Relaxed surfaces of ScTaC2 (I41/amd)

Miller indices refer to the conventional cell with roughly a = 4.5 Å, c = 9.1 Å. A slab's termination, or an adsorbate's site, needn't be the most stable one. Unless it was free, the lattice is the bulk crystal's, which may come from another functional.

A (100) slab (16 C, 8 Sc and 8 Ta atoms), relaxed in r2SCAN:
32
Lattice="4.5125 0 0 0 9.1152 0 0 0 21.6688" pbc="T T F"
Sc 3.384 1.185 7.384
C 3.384 3.493 7.421
C 1.128 5.622 7.421
Sc 1.128 7.93 7.384
C 1.128 1.262 7.491
C 3.384 7.853 7.491
Ta 1.128 3.452 7.629
Ta 3.384 5.663 7.629
Ta 1.128 1.106 9.634
Ta 3.384 8.009 9.634
C 3.384 1.068 9.674
C 1.128 3.36 9.686
C 3.384 5.755 9.686
C 1.128 8.047 9.674
Sc 3.384 3.398 9.756
Sc 1.128 5.717 9.756
Sc 3.384 1.159 11.913
Sc 1.128 7.956 11.913
C 1.128 1.198 11.982
Ta 1.128 3.451 12.035
C 3.384 3.489 11.995
C 1.128 5.626 11.995
Ta 3.384 5.664 12.035
C 3.384 7.918 11.982
Ta 1.128 1.106 14.039
Ta 3.384 8.01 14.039
C 3.384 1.065 14.248
C 1.128 3.296 14.177
C 3.384 5.819 14.177
C 1.128 8.051 14.248
Sc 3.384 3.373 14.285
Sc 1.128 5.742 14.285

A (100) slab with H added as an adsorbate (32 C, 1 H, 16 Sc and 16 Ta atoms), relaxed in r2SCAN with the first 32 atoms held:
65
Lattice="9.025 0 0 0 9.1152 0 0 0 21.6688" pbc="T T F"
Sc 3.384 1.185 6.134
Sc 7.897 1.185 6.134
Sc 1.128 7.93 6.134
Sc 5.641 7.93 6.134
C 1.128 1.262 6.241
C 5.641 1.262 6.241
C 3.384 3.493 6.171
C 7.897 3.493 6.171
C 1.128 5.622 6.171
C 5.641 5.622 6.171
C 3.384 7.853 6.241
C 7.897 7.853 6.241
Ta 1.128 3.452 6.379
Ta 5.641 3.452 6.379
Ta 3.384 5.663 6.379
Ta 7.897 5.663 6.379
Ta 1.128 1.106 8.384
C 3.384 1.068 8.424
Ta 5.641 1.106 8.384
C 7.897 1.068 8.424
C 1.128 3.36 8.436
C 5.641 3.36 8.436
C 3.384 5.755 8.436
C 7.897 5.755 8.436
C 1.128 8.047 8.424
Ta 3.384 8.009 8.384
C 5.641 8.047 8.424
Ta 7.897 8.009 8.384
Sc 3.384 3.398 8.506
Sc 7.897 3.398 8.506
Sc 1.128 5.717 8.506
Sc 5.641 5.717 8.506
C 1.125 1.201 10.73
Sc 3.384 1.164 10.657
C 5.643 1.201 10.729
Sc 7.897 1.16 10.656
C 3.384 3.491 10.744
C 7.897 3.492 10.74
C 1.141 5.634 10.746
C 5.631 5.635 10.745
Ta 3.383 5.657 10.728
C 3.384 7.913 10.747
C 7.897 7.922 10.728
Sc 1.13 7.96 10.662
Sc 5.639 7.96 10.661
Ta 1.122 3.449 10.769
Ta 5.646 3.45 10.768
Ta 7.896 5.67 10.763
Ta 1.114 1.116 12.785
Ta 5.654 1.116 12.784
Ta 7.897 8.014 12.782
Ta 3.385 8.059 12.787
C 1.127 3.307 12.933
C 5.64 3.308 12.934
C 7.898 5.829 12.918
C 3.384 1.07 12.996
C 7.897 1.074 12.995
Sc 3.384 3.333 13.002
Sc 7.896 3.376 13.023
Sc 1.096 5.746 13.019
Sc 5.673 5.747 13.015
C 3.386 5.822 13.011
C 1.127 8.059 12.996
C 5.641 8.06 12.996
H 3.402 5.379 14.044

A (100) slab with Cl added as an adsorbate (32 C, 1 Cl, 16 Sc and 16 Ta atoms), relaxed in r2SCAN with the first 32 atoms held:
65
Lattice="9.025 0 0 0 9.1152 0 0 0 21.6688" pbc="T T F"
Sc 3.384 1.185 6.134
Sc 7.897 1.185 6.134
Sc 1.128 7.93 6.134
Sc 5.641 7.93 6.134
C 1.128 1.262 6.241
C 5.641 1.262 6.241
C 3.384 3.493 6.171
C 7.897 3.493 6.171
C 1.128 5.622 6.171
C 5.641 5.622 6.171
C 3.384 7.853 6.241
C 7.897 7.853 6.241
Ta 1.128 3.452 6.379
Ta 5.641 3.452 6.379
Ta 3.384 5.663 6.379
Ta 7.897 5.663 6.379
Ta 1.128 1.106 8.384
C 3.384 1.068 8.424
Ta 5.641 1.106 8.384
C 7.897 1.068 8.424
C 1.128 3.36 8.436
C 5.641 3.36 8.436
C 3.384 5.755 8.436
C 7.897 5.755 8.436
C 1.128 8.047 8.424
Ta 3.384 8.009 8.384
C 5.641 8.047 8.424
Ta 7.897 8.009 8.384
Sc 3.384 3.398 8.506
Sc 7.897 3.398 8.506
Sc 1.128 5.717 8.506
Sc 5.641 5.717 8.506
C 1.129 1.182 10.71
Sc 3.384 1.167 10.666
C 5.637 1.204 10.733
Sc 7.894 1.16 10.661
C 7.89 3.495 10.745
C 5.647 5.62 10.745
Sc 1.129 7.948 10.666
C 3.384 7.933 10.71
C 7.9 7.911 10.733
Sc 5.644 7.955 10.661
Ta 1.141 3.457 10.791
C 3.38 3.493 10.752
Ta 5.629 3.461 10.801
C 1.132 5.622 10.752
Ta 3.371 5.658 10.791
Ta 7.909 5.655 10.801
Ta 1.123 1.099 12.776
Ta 5.635 1.113 12.796
Ta 3.389 8.016 12.776
Ta 7.902 8.003 12.796
C 1.083 3.214 12.863
C 5.628 3.292 12.94
C 7.91 5.823 12.94
C 3.429 5.901 12.863
C 3.38 1.072 12.994
C 7.888 1.053 12.981
Sc 7.892 3.366 13.046
Sc 5.646 5.749 13.046
C 1.133 8.043 12.994
C 5.65 8.062 12.981
Sc 3.343 3.394 13.169
Sc 1.169 5.721 13.169
Cl 2.256 4.558 15.289
